Relaxed point defects in CuAlI4 (P-42c)

Each is one defect in a periodic cell, named by the atoms that it adds and removes. Nearby atoms may have rearranged, and its site needn't be the most stable one. Unless it was free, the lattice is the bulk crystal's, which may come from another functional.

One interstitial H atom (Al8Cu8HI32, charge +1), loosely relaxed in r2SCAN:
49
Lattice="-12.5009 0 0 0 -12.5009 0 -6.2504 -6.2504 11.4382" pbc="T T T"
Cu -6.213 -6.266 0.012
I -1.609 -1.584 1.34
I -4.568 -11.012 1.375
I -7.861 -7.759 1.414
I -1.599 -7.735 1.397
I -10.829 -4.76 1.396
I -4.588 -4.756 1.407
I -7.865 -1.463 1.373
I -11.016 -11.121 1.552
Al -3.128 -12.592 2.722
H -12.427 -11.1 2.817
Al -9.337 -6.246 2.856
Al -3.094 -6.247 2.859
Al -9.275 -12.588 2.966
I -13.889 -11.095 4.122
I -10.806 -14.077 4.34
I -4.525 -13.968 4.327
I -7.835 -11.003 4.317
I -10.817 -7.753 4.318
I -4.563 -7.772 4.3
I -14.102 -4.768 4.322
I -7.834 -4.76 4.3
Cu -6.196 -12.479 5.745
Cu -12.464 -6.259 5.723
Cu -6.201 -6.26 5.694
Cu -12.325 -12.598 5.852
I -13.96 -14.116 7.147
I -7.686 -14.117 7.116
I -10.929 -10.853 7.138
I -4.665 -10.861 7.113
I -13.96 -7.924 7.088
I -7.693 -7.882 7.114
I -10.982 -4.62 7.141
I -4.716 -4.609 7.105
Al -6.192 -9.374 8.545
Al -12.463 -15.624 8.591
Al -6.191 -15.619 8.558
Al -12.478 -9.386 8.576
I -13.993 -17.115 10.02
I -7.734 -17.088 10.002
I -17.191 -14.172 10.044
I -10.962 -14.139 10.032
I -13.954 -10.881 10.029
I -7.665 -10.874 9.998
I -17.179 -7.877 9.986
I -10.964 -7.891 10.007
Cu -6.362 -6.381 11.227
Cu -18.684 -12.518 11.416
Cu -12.454 -6.243 11.364

One interstitial H atom (Al8Cu8HI32, charge -1), loosely relaxed in r2SCAN:
49
Lattice="-12.5009 0 0 0 -12.5009 0 -6.2504 -6.2504 11.4382" pbc="T T T"
Cu -6.187 -12.435 0.047
Cu -6.299 -6.167 0.021
Cu -11.752 -0.78 0.893
I -10.984 -10.857 1.394
I -7.932 -7.669 1.439
I -1.686 -7.649 1.43
I -10.911 -4.702 1.417
I -4.668 -4.667 1.434
I -7.689 -1.544 1.388
I -1.681 -1.524 1.421
I -4.563 -10.939 1.452
H -10.661 -1.555 1.715
Al -9.797 -12.913 2.55
Al -3.099 -12.471 2.885
Al -9.433 -6.182 2.883
Al -3.165 -6.152 2.886
I -8.162 -11.201 4.074
I -4.615 -13.937 4.33
I -14.116 -10.983 4.345
I -10.922 -7.675 4.339
I -4.654 -7.658 4.326
I -14.174 -4.667 4.342
I -7.958 -4.678 4.337
I -10.937 -14.04 4.665
Cu -6.431 -12.415 5.508
Cu -12.55 -6.172 5.749
Cu -6.307 -6.167 5.739
Cu -12.586 -12.477 5.866
I -4.886 -10.832 6.994
I -7.789 -14.027 7.085
I -11.042 -10.774 7.15
I -7.802 -7.845 7.079
I -4.836 -4.516 7.142
I -14.038 -7.812 7.153
I -11.09 -4.576 7.222
I -14.116 -14.077 7.265
Al -6.284 -9.328 8.517
Al -6.381 -15.536 8.586
Al -12.52 -9.289 8.603
Al -12.574 -15.567 8.665
I -17.242 -7.849 9.893
I -7.86 -16.964 10.003
I -17.32 -14.042 9.995
I -14.025 -10.8 10.021
I -7.77 -10.788 10.021
I -10.979 -7.799 9.995
I -14.021 -17.066 10.146
I -11.05 -14.048 10.066
Cu -6.286 -12.439 11.433

One interstitial H atom (Al8Cu8HI32, atomic moments summing to 0.8 μB), loosely relaxed in r2SCAN:
49
Lattice="-12.5009 0 0 0 -12.5009 0 -6.2504 -6.2504 11.4382" pbc="T T T"
Cu -6.959 -11.728 0.843
I -11.015 -10.974 1.363
I -4.558 -10.937 1.423
I -7.865 -7.774 1.402
I -1.602 -7.796 1.415
I -10.844 -4.797 1.412
I -4.581 -4.813 1.404
I -7.81 -1.614 1.411
I -1.675 -1.526 1.421
H -8.136 -11.138 1.661
Al -9.152 -12.271 2.656
Al -3.127 -12.521 2.894
Al -9.356 -6.293 2.865
Al -3.101 -6.306 2.866
I -10.695 -13.878 4.126
I -4.622 -14.019 4.331
I -14.125 -11.034 4.322
I -10.82 -7.804 4.322
I -4.588 -7.802 4.324
I -14.105 -4.814 4.309
I -7.849 -4.809 4.306
I -7.835 -10.985 4.516
Cu -12.376 -12.548 5.581
Cu -12.477 -6.318 5.72
Cu -6.22 -6.306 5.72
Cu -6.209 -12.52 5.801
I -13.899 -14.158 7.025
I -7.742 -14.186 7.109
I -10.944 -10.957 7.08
I -13.933 -7.975 7.119
I -10.983 -4.675 7.129
I -4.733 -4.654 7.128
I -4.699 -10.891 7.187
I -7.712 -7.909 7.152
Al -12.453 -15.63 8.532
Al -6.233 -15.658 8.567
Al -12.388 -9.445 8.567
Al -6.24 -9.414 8.609
I -14.06 -17.074 9.943
I -7.761 -17.149 9.986
I -10.965 -14.183 10.024
I -17.235 -14.147 9.988
I -13.943 -10.949 9.971
I -7.731 -10.915 10.046
I -10.929 -7.993 9.995
I -17.253 -7.925 10.071
Cu -18.724 -12.547 11.437
Cu -12.471 -12.541 11.421
Cu -6.306 -6.292 11.424
